Relaxed surfaces of STe4 (C2)

Miller indices refer to the conventional cell with roughly a = 7.5 Å, b = 4.5 Å, c = 28.1 Å, beta = 90.7°. A slab's termination, or an adsorbate's site, needn't be the most stable one. Unless it was free, the lattice is the bulk crystal's, which may come from another functional.

A (110) slab (9 S and 36 Te atoms), relaxed in r2SCAN+rVV10 with the first 15 atoms held:
45
Lattice="4.3919 0 0 -0.3314 28.1461 0 0 0 24.0859" pbc="T T F"
Te 2.648 5.672 11.002
Te 2.445 22.435 10.999
S 2.416 11.363 11.273
S 2.351 16.74 11.272
S 2.22 28.124 11.269
Te 0.887 3.657 12.005
Te 0.816 9.635 12.042
Te 0.685 20.42 12.001
Te 0.614 26.398 12.037
Te 0.733 15.016 12.057
Te 2.585 7.665 13.048
Te 2.382 24.428 13.044
Te 2.624 1.687 13.065
Te 2.479 13.069 13.087
Te 2.42 18.45 13.063
Te 0.169 22.487 7.147
Te 0.38 5.722 7.155
S 0.272 0.058 7.329
S 0.159 11.423 7.303
S 0.072 16.81 7.334
Te 3.02 9.678 8.079
Te 2.928 15.047 8.143
Te 2.806 26.442 8.099
Te 3.05 3.708 8.162
Te 2.843 20.466 8.159
Te 0.423 1.717 9.124
Te 0.367 7.712 9.111
Te 0.272 13.092 9.105
Te 0.222 18.474 9.109
Te 0.167 24.472 9.106
Te 0.454 5.596 14.821
Te 0.252 22.379 14.816
S 0.224 11.278 15.225
S 0.162 16.707 15.209
S 0.026 28.057 15.217
Te 3.087 3.634 15.936
Te 2.874 20.427 15.924
Te 2.94 14.975 16.027
Te 2.818 26.307 16.036
Te 3.022 9.524 16.055
Te 0.394 1.632 16.927
Te 0.358 7.521 16.899
Te 0.178 18.427 16.924
Te 0.147 24.303 16.892
Te 0.256 12.983 16.961

A (100) slab (9 S and 36 Te atoms), relaxed in r2SCAN+rVV10:
45
Lattice="4.5076 0 0 0 28.1481 0 0 0 23.8374" pbc="T T F"
Te 4.018 20.332 7.147
Te 4.027 26.284 7.113
Te 4.035 3.559 7.169
Te 4.055 9.508 7.156
Te 3.954 14.895 7.214
S 0.9 28.026 8.047
Te 1.251 5.562 8.1
S 0.924 11.248 8.094
S 0.863 16.648 8.09
Te 1.233 22.341 8.065
Te 3.919 1.59 9.098
Te 3.975 7.543 9.142
Te 3.883 18.388 9.104
Te 3.957 24.323 9.104
Te 3.915 12.94 9.162
Te 1.675 3.53 10.932
Te 1.652 9.502 10.944
Te 1.627 14.891 10.911
Te 1.669 20.324 10.906
Te 1.646 26.283 10.909
Te 3.456 5.523 11.935
S 3.129 16.621 11.877
Te 3.456 22.315 11.903
S 3.128 27.993 11.919
S 3.129 11.216 11.961
Te 1.646 1.554 12.929
Te 1.669 7.514 12.931
Te 1.627 12.947 12.926
Te 1.652 18.335 12.893
Te 1.675 24.307 12.906
Te 3.957 3.514 14.733
Te 3.883 9.45 14.734
Te 3.915 14.898 14.676
Te 3.975 20.295 14.695
Te 3.919 26.247 14.74
S 0.863 11.189 15.748
S 0.924 16.59 15.744
Te 1.251 22.276 15.737
Te 1.233 5.497 15.772
S 0.9 27.96 15.79
Te 3.954 12.943 16.623
Te 4.027 1.554 16.724
Te 4.018 7.505 16.691
Te 4.055 18.33 16.681
Te 4.035 24.279 16.669

A (310) slab (15 S and 60 Te atoms), relaxed in r2SCAN+rVV10 with the first 30 atoms held:
75
Lattice="7.7412 0 0 -0.188 28.1475 0 0 0 24.8333" pbc="T T F"
Te 4.026 3.777 11.1
Te 4.023 9.755 11.101
Te 4.003 15.136 11.119
Te 3.91 20.54 11.106
Te 3.907 26.519 11.105
Te 6.893 5.79 11.543
Te 1.185 7.798 11.52
Te 6.778 22.554 11.548
Te 1.069 24.561 11.525
Te 1.243 1.819 11.551
Te 1.189 13.202 11.56
Te 1.129 18.583 11.557
S 7.203 0.1 11.698
S 7.131 11.485 11.699
S 7.094 16.862 11.701
Te 0.222 3.803 13.295
Te 0.219 9.782 13.295
Te 0.199 15.163 13.314
Te 0.106 20.567 13.301
Te 0.103 26.545 13.3
Te 5.18 1.846 13.745
Te 3.089 5.816 13.738
Te 5.122 7.824 13.714
Te 2.974 22.58 13.743
Te 5.007 24.588 13.72
Te 5.126 13.228 13.755
Te 5.066 18.609 13.752
S 3.399 0.126 13.893
S 3.327 11.511 13.894
S 3.29 16.889 13.896
Te 1.007 1.783 7.177
Te 6.831 5.737 7.17
Te 0.975 7.742 7.207
Te 0.938 13.159 7.231
Te 0.851 18.536 7.17
Te 6.712 22.509 7.174
Te 0.862 24.509 7.209
S 7.107 0.037 7.285
S 7.022 11.413 7.288
S 6.939 16.805 7.278
Te 0.072 3.747 8.941
Te 0.073 9.719 8.929
Te 0.01 15.115 8.935
Te -0.051 20.509 8.935
Te -0.032 26.488 8.932
Te 4.976 1.809 9.328
Te 2.979 5.745 9.341
Te 4.955 7.781 9.342
Te 4.85 18.567 9.332
Te 2.866 22.508 9.347
Te 4.841 24.545 9.349
Te 4.929 13.189 9.365
S 3.269 0.045 9.482
S 3.189 11.435 9.5
S 3.142 16.812 9.502
Te 4.131 3.81 15.423
Te 4.111 9.807 15.437
Te 4.088 15.183 15.442
Te 4.023 20.579 15.429
Te 3.995 26.574 15.443
Te 1.283 7.822 15.935
Te 1.166 24.606 15.944
Te 1.319 1.873 15.996
Te 6.991 5.836 15.988
Te 1.253 13.227 15.967
Te 1.241 18.659 15.998
Te 6.884 22.61 15.998
S 7.235 0.173 16.148
S 7.158 11.533 16.14
S 7.168 16.943 16.168
Te 0.384 3.888 17.618
Te 0.211 9.79 17.602
Te 0.286 15.215 17.618
Te 0.293 20.668 17.621
Te 0.089 26.57 17.609

A (111) slab (9 S and 36 Te atoms), relaxed in r2SCAN+rVV10 with the first 18 atoms held:
45
Lattice="4.3919 0 0 1.9818 28.4378 0 0 0 26.2061" pbc="T T F"
S 2.416 10.838 10.959
Te 2.624 1.008 11.418
Te 0.816 9.021 11.486
S 2.351 16.165 11.689
Te 2.585 6.933 12.214
Te 5.125 14.35 12.232
Te 2.445 21.844 12.193
Te 5.076 19.712 12.912
Te 2.479 12.281 12.988
S 2.22 27.444 13.235
Te 0.334 4.683 13.745
Te 2.42 17.615 13.697
Te 5.006 25.629 13.761
Te 2.966 2.551 14.464
Te 2.382 23.541 14.491
S 4.495 10.284 14.788
Te 0.311 0.455 15.247
Te 2.894 8.468 15.315
S 4.81 11.719 6.98
Te 3.287 9.97 7.647
S 4.621 16.942 7.728
Te 3.078 15.12 8.291
Te 4.642 22.484 8.358
Te 4.911 8.083 8.794
Te 4.791 13.088 9.067
Te 2.911 20.366 9.069
S 4.442 28.07 9.368
Te 4.685 18.287 9.778
Te 2.892 26.238 9.86
Te 2.545 5.229 9.963
Te 4.618 24.146 10.611
Te 0.833 3.064 10.675
S 4.481 15.645 15.506
Te 2.809 13.829 16.028
Te 4.596 21.32 15.981
Te 0.525 6.235 16.098
Te 4.557 11.748 16.691
Te 2.808 19.223 16.758
S 4.313 26.934 17.106
Te 4.497 17.082 17.453
Te 2.721 25.076 17.649
Te 2.287 4.36 17.798
Te 0.437 2.267 18.143
Te 4.423 22.965 18.267
Te 2.201 0.089 18.925
